Relaxed structures: R-3m SrZrN2(10-14) on Pnma Zr3N4(101)

2 cells of SrZrN2(10-14) on 1 of Zr3N4(101), with [1-210] along [010]; the film is strained by +2.9% and −2.7% in the plane and +0.0% along its normal. The learned potential PET-MAD placed the film on the substrate, for up to three pairs of terminations. DFT then relaxed up to 6 Å on each side of the interface, with the rest of the substrate held and the rest of the film rigid, and the same atoms of each slab alone.

The interface (104 N, 20 Sr and 68 Zr atoms), relaxed in r2SCAN+rVV10:
192
Lattice="3.2794 0 0 0 14.5696 0 0 0 67.2" pbc="T T F"
N 2.46 7.88 7.189
Zr 2.46 5.956 7.957
Zr 0.818 8.952 7.993
N 2.461 10.614 8.381
N 2.46 3.892 8.588
Zr 0.822 12.119 8.853
N 2.462 13.555 8.874
N 0.822 6.216 9.105
Zr 2.461 0.864 9.679
Zr 0.823 4.016 9.903
N 0.821 8.763 10.049
N 0.822 1.895 10.356
N 0.82 11.645 10.848
Zr 2.46 9.768 10.884
N 2.456 5.137 11.21
Zr 0.821 6.843 11.211
N 2.462 0.156 11.607
N 2.46 7.926 12
Zr 2.458 12.648 11.963
Zr 0.822 1.158 12.489
N 0.82 3.216 13.044
N 2.46 10.568 12.971
Zr 2.46 4.516 13.242
N 0.82 13.14 13.473
N 0.82 6.148 13.737
Zr 2.46 7.763 14.038
Zr 0.82 10.897 14.244
N 2.46 1.223 14.293
N 0.82 8.903 14.996
Zr 2.46 13.798 15.046
Zr 0.82 2.362 15.252
N 2.46 3.978 15.552
N 2.46 11.555 15.816
Zr 0.82 5.609 16.047
N 2.46 6.909 16.245
N 0.82 14.127 16.319
Zr 2.46 9.026 16.813
N 0.82 2.24 17.32
Zr 0.82 12.018 17.393
N 0.82 9.973 17.725
N 0.82 5.063 18.107
Zr 2.46 3.243 18.169
Zr 0.82 0.338 18.367
N 2.46 13.088 18.429
N 2.46 8.178 18.812
Zr 2.46 6.133 19.144
N 2.46 1.341 19.216
Zr 0.82 9.125 19.723
N 2.46 4.024 20.218
N 0.82 11.242 20.291
Zr 2.46 12.542 20.489
N 0.82 6.596 20.72
N 0.82 14.173 20.984
Zr 2.46 1.219 21.285
Zr 0.82 4.353 21.491
N 2.46 9.248 21.54
N 0.82 2.359 22.243
Zr 2.46 7.254 22.293
Zr 0.82 10.388 22.499
N 2.46 12.003 22.799
N 2.46 5.011 23.063
Zr 0.82 13.635 23.294
N 2.46 0.365 23.492
N 0.82 7.583 23.566
Zr 2.46 2.482 24.06
Zr 0.82 5.474 24.64
N 0.82 10.265 24.567
N 0.82 3.429 24.972
Zr 2.46 11.268 25.416
N 0.82 13.089 25.354
Zr 0.82 8.364 25.614
N 2.46 6.544 25.676
N 2.46 1.634 26.059
Zr 2.46 14.158 26.391
N 2.46 9.367 26.464
Zr 0.82 2.581 26.97
N 0.82 4.698 27.539
N 2.46 12.049 27.465
Zr 2.46 5.998 27.737
N 0.82 0.052 27.967
N 0.82 7.629 28.231
Zr 2.46 9.245 28.532
Zr 0.82 12.378 28.738
N 2.46 2.704 28.787
Zr 2.46 0.71 29.54
N 0.82 10.384 29.49
Zr 0.82 3.844 29.746
N 2.46 5.459 30.046
N 2.46 13.037 30.31
Zr 0.82 7.091 30.541
N 2.466 8.418 30.817
N 0.817 0.958 30.852
Zr 2.479 10.552 31.319
N 0.797 3.655 31.776
Zr 0.817 13.502 31.881
N 0.841 11.477 32.275
N 0.85 6.496 32.495
Zr 2.445 4.73 32.56
Zr 0.772 1.763 32.914
N 2.437 14.347 33.106
N 2.493 9.775 33.346
Zr 2.53 7.69 33.526
N 2.413 2.774 33.657
Zr 0.846 10.54 34.242
N 2.524 5.638 34.489
N 0.87 8.123 34.979
Zr 2.373 13.822 35.277
N 0.726 12.322 35.39
N 0.753 0.893 35.516
Zr 2.363 2.647 35.719
Zr 0.976 5.974 35.659
N 0.728 3.85 36.075
Sr 0.57 8.503 37.553
N 1.885 6.072 37.661
N 2.328 13.417 37.724
Zr 0.709 11.905 37.795
Sr 0.7 0.811 38.023
N 2.28 10.389 37.991
N 2.326 2.822 38.216
Zr 0.785 4.284 38.153
Sr 2.351 6.595 40.218
N 0.693 11.734 40.162
N 0.696 4.348 40.308
Zr 2.295 10.162 40.266
N 0.69 8.623 40.397
Sr 2.334 13.726 40.363
Zr 2.354 2.782 40.482
N 0.689 1.254 40.577
N 2.331 2.723 42.645
N 2.331 10.008 42.645
Zr 0.689 1.17 42.775
Sr 0.69 4.8 42.793
Zr 0.689 8.455 42.775
Sr 0.69 12.085 42.793
N 2.329 6.877 42.943
N 2.329 14.161 42.943
N 0.691 1.071 45.081
N 0.691 8.356 45.081
Sr 2.33 3.148 45.23
Zr 2.329 6.803 45.212
Sr 2.33 10.433 45.23
Zr 2.329 14.088 45.212
N 0.689 5.225 45.379
N 0.689 12.509 45.379
N 2.331 6.703 47.518
N 2.331 13.988 47.518
Zr 0.689 5.151 47.649
Zr 0.689 12.436 47.649
Sr 0.69 1.496 47.667
Sr 0.69 8.781 47.667
N 2.329 3.573 47.816
N 2.329 10.857 47.816
N 0.691 5.051 49.955
N 0.691 12.336 49.955
Zr 2.329 3.499 50.085
Sr 2.33 7.129 50.103
Zr 2.329 10.784 50.085
Sr 2.33 14.414 50.103
N 0.689 1.921 50.253
N 0.689 9.205 50.253
N 2.331 3.399 52.391
N 2.331 10.684 52.391
Zr 0.689 1.847 52.522
Sr 0.69 5.477 52.54
Zr 0.689 9.132 52.522
Sr 0.69 12.762 52.54
N 2.329 0.269 52.689
N 2.329 7.553 52.689
N 0.691 1.747 54.828
N 0.691 9.032 54.828
Zr 2.329 0.195 54.959
Sr 2.33 3.825 54.977
Zr 2.329 7.48 54.959
Sr 2.33 11.11 54.977
N 0.689 5.901 55.126
N 0.689 13.186 55.126
N 2.328 0.082 57.28
N 2.328 7.367 57.28
Sr 0.69 2.111 57.384
Zr 0.689 5.867 57.41
Sr 0.69 9.396 57.384
Zr 0.689 13.152 57.41
N 2.325 4.234 57.522
N 2.325 11.519 57.522
Zr 2.327 4.093 59.615
N 0.686 5.692 59.618
Zr 2.327 11.378 59.615
N 0.686 12.976 59.618
N 0.685 2.613 59.812
N 0.685 9.898 59.812
Sr 2.33 0.436 60.019
Sr 2.33 7.721 60.019

The strained slab of R-3m SrZrN2(10-14) alone (40 N, 20 Sr and 20 Zr atoms), relaxed in r2SCAN+rVV10:
80
Lattice="3.2794 0 0 0 14.5696 0 0 0 35.84" pbc="T T F"
Sr 0.703 0.901 6.774
Sr 0.702 8.185 6.774
N 2.344 5.984 6.98
N 2.342 13.269 6.98
N 2.344 2.91 7.178
Zr 0.7 4.522 7.178
N 2.342 10.195 7.178
Zr 0.702 11.806 7.178
N 0.701 4.373 9.265
N 0.703 11.657 9.264
Zr 2.343 2.749 9.37
Sr 2.341 6.504 9.408
Zr 2.341 10.034 9.37
Sr 2.342 13.789 9.408
N 0.702 1.248 9.513
N 0.702 8.533 9.513
N 2.343 2.698 11.684
N 2.343 9.983 11.684
Zr 0.702 1.145 11.815
Sr 0.703 4.775 11.832
Zr 0.702 8.43 11.815
Sr 0.703 12.06 11.832
N 2.341 6.852 11.982
N 2.341 14.136 11.982
N 0.703 1.046 14.121
N 0.703 8.331 14.121
Sr 2.342 3.123 14.269
Zr 2.341 6.778 14.251
Sr 2.342 10.408 14.269
Zr 2.341 14.063 14.251
N 0.702 5.2 14.418
N 0.702 12.485 14.418
N 2.343 6.679 16.557
N 2.343 13.963 16.557
Sr 0.703 1.471 16.706
Zr 0.702 5.126 16.688
Sr 0.703 8.756 16.706
Zr 0.702 12.411 16.688
N 2.341 3.548 16.855
N 2.341 10.833 16.855
N 0.703 5.027 18.994
N 0.703 12.311 18.994
Zr 2.341 3.474 19.125
Sr 2.342 7.104 19.142
Zr 2.341 10.759 19.125
Sr 2.342 14.389 19.142
N 0.702 1.896 19.292
N 0.702 9.18 19.292
N 2.343 3.374 21.431
N 2.343 10.659 21.431
Zr 0.702 1.822 21.561
Sr 0.703 5.452 21.579
Zr 0.702 9.107 21.561
Sr 0.703 12.737 21.579
N 2.341 0.244 21.729
N 2.341 7.528 21.729
N 0.703 1.722 23.867
N 0.703 9.007 23.867
Zr 2.341 0.17 23.998
Sr 2.342 3.8 24.016
Zr 2.341 7.455 23.998
Sr 2.342 11.085 24.016
N 0.702 5.876 24.165
N 0.702 13.161 24.165
N 2.341 0.057 26.319
N 2.341 7.342 26.319
Sr 0.702 2.086 26.424
Zr 0.701 5.842 26.449
Sr 0.702 9.371 26.424
Zr 0.701 13.127 26.449
N 2.337 4.209 26.561
N 2.337 11.494 26.561
Zr 2.34 4.068 28.654
N 0.699 5.667 28.657
Zr 2.34 11.353 28.654
N 0.699 12.952 28.657
N 0.698 2.588 28.851
N 0.698 9.873 28.851
Sr 2.342 0.411 29.058
Sr 2.342 7.696 29.058
